Relaxed structures from a DFT study of the aqueous equilibrium [Ga(H2O)6]³⁺ + CH3O3S⁻ ⇌ [Ga(CH3O3S)(H2O)5]²⁺ + H2O; ligand, in any protonation state: methanesulfonate

They can include metastable forms and fragments. Learned potentials proposed many of the starting structures.

A dissolved species (1 C, 1 Ga, 13 H, 8 O and 1 S atoms, charge +2, singlet), relaxed in B3LYP-D4 in a continuum of water:
24
pbc="F F F"
Ga -0.487 -0.357 0.628
O -0.57 0.876 -0.875
S 0.37 1.954 -1.387
C 1.409 1.148 -2.562
O -0.397 2.974 -2.068
O 1.209 2.431 -0.285
H 0.772 0.739 -3.357
H 2.099 1.902 -2.965
H 1.959 0.351 -2.047
O -2.29 0.272 1.24
O 0.359 1.015 1.793
O -0.474 -1.659 2.162
O 1.336 -1.032 0.097
O -1.386 -1.702 -0.546
H -3.031 -0.354 1.152
H -2.338 0.646 2.138
H 0.984 0.69 2.464
H 0.833 1.682 1.228
H 0.065 -2.464 2.053
H -1.341 -1.942 2.504
H 1.379 -1.912 -0.317
H 2.033 -1.002 0.776
H -1.231 -1.613 -1.504
H -1.263 -2.642 -0.321

A dissolved species (1 C, 1 Ga, 13 H, 8 O and 1 S atoms, charge +2, singlet), relaxed in B3LYP-D4 in a continuum of water:
24
pbc="F F F"
Ga -0.758 -0.403 0.146
O 0.197 0.657 -1.177
S 1.099 1.875 -1.08
C 2.735 1.234 -0.933
O 0.786 2.616 0.146
O 1.008 2.638 -2.305
H 3.422 2.089 -0.874
H 2.787 0.626 -0.021
H 2.944 0.628 -1.824
O -2.473 -0.112 -0.852
O -0.381 -1.993 -1.006
O -1.163 1.199 1.247
O -1.775 -1.545 1.456
O 0.912 -0.734 1.224
H -2.816 -0.865 -1.365
H -3.219 0.247 -0.34
H 0.432 -1.953 -1.541
H -0.402 -2.869 -0.581
H -1.189 1.063 2.211
H -0.496 1.912 1.056
H -2.579 -1.985 1.126
H -1.267 -2.215 1.948
H 0.889 -0.487 2.166
H 1.307 -1.622 1.172

A dissolved species (1 C, 1 Ga, 13 H, 8 O and 1 S atoms, charge +2, singlet), relaxed in B3LYP-D4 in a continuum of water:
24
pbc="F F F"
Ga -0.732 0.242 -0.406
O -0.042 -0.912 1.002
S 1.004 -0.727 2.087
C 2.518 -1.289 1.378
O 0.675 -1.57 3.216
O 1.145 0.7 2.392
H 3.3 -1.183 2.142
H 2.392 -2.341 1.094
H 2.739 -0.668 0.502
O -1.495 1.369 -1.887
O -0.96 -1.412 -1.505
O -0.555 1.863 0.73
O 1.105 0.558 -1.168
O -2.59 0 0.308
H -2.42 1.198 -2.14
H -0.981 1.42 -2.713
H -0.331 -2.136 -1.334
H -1.014 -1.301 -2.471
H -0.317 2.691 0.277
H 0.116 1.699 1.446
H 1.33 0.093 -1.993
H 1.39 1.483 -1.275
H -3.091 0.811 0.508
H -3.186 -0.589 -0.188

A dissolved species with 12 outer waters (1 C, 1 Ga, 37 H, 20 O and 1 S atoms, charge +2, singlet), relaxed in B3LYP-D4 in a continuum of water:
60
pbc="F F F"
Ga 0.337 0.423 0.47
O 1.691 -0.548 1.58
S 3.091 -0.282 2.045
C 4.148 -0.875 0.762
O 3.341 -1.078 3.242
O 3.328 1.153 2.198
H 5.187 -0.717 1.08
H 3.943 -1.943 0.617
H 3.929 -0.307 -0.151
O -1.11 1.307 -0.588
O 0.141 -1.344 -0.383
O 0.816 2.044 1.535
O 1.666 0.962 -0.924
O -1.037 0.104 1.877
H -1.931 0.747 -0.682
H -0.905 1.677 -1.489
H -0.006 -2.118 0.235
H -0.451 -1.45 -1.178
H 0.463 2.942 1.262
H 1.769 2.095 1.76
H 1.454 0.553 -1.815
H 1.655 1.945 -1.075
H -1.548 0.948 2.037
H -1.702 -0.624 1.695
O -0.318 4.237 0.676
H -0.087 5.075 1.106
H 0.196 4.213 -0.168
O -3.162 -0.373 -0.867
H -3.108 -0.975 -0.082
H -4.085 -0.088 -0.94
O -2.667 -1.904 1.327
H -3.321 -2.154 2.025
H -1.961 -2.588 1.332
O -0.519 2.295 -3.022
H -1.216 2.494 -3.664
H -0.021 1.509 -3.361
O -1.371 -1.508 -2.567
H -1.608 -2.402 -2.858
H -2.178 -1.131 -2.141
O 1.251 3.601 -1.475
H 0.629 3.338 -2.195
H 1.916 4.175 -1.884
O 0.878 0.02 -3.287
H 1.484 -0.335 -3.983
H 0.147 -0.622 -3.172
O -4.469 -2.595 3.265
H -4.587 -1.906 3.938
H -5.364 -2.76 2.926
O -0.302 -3.328 1.309
H 0.255 -3.224 2.126
H -0.133 -4.224 0.979
O -2.235 2.496 2.204
H -1.744 3.106 1.621
H -3.148 2.522 1.88
O 2.633 -0.838 -5.194
H 2.227 -1.042 -6.052
H 3.114 -1.647 -4.956
O 1.16 -2.949 3.572
H 1.512 -3.754 3.982
H 1.93 -2.349 3.487
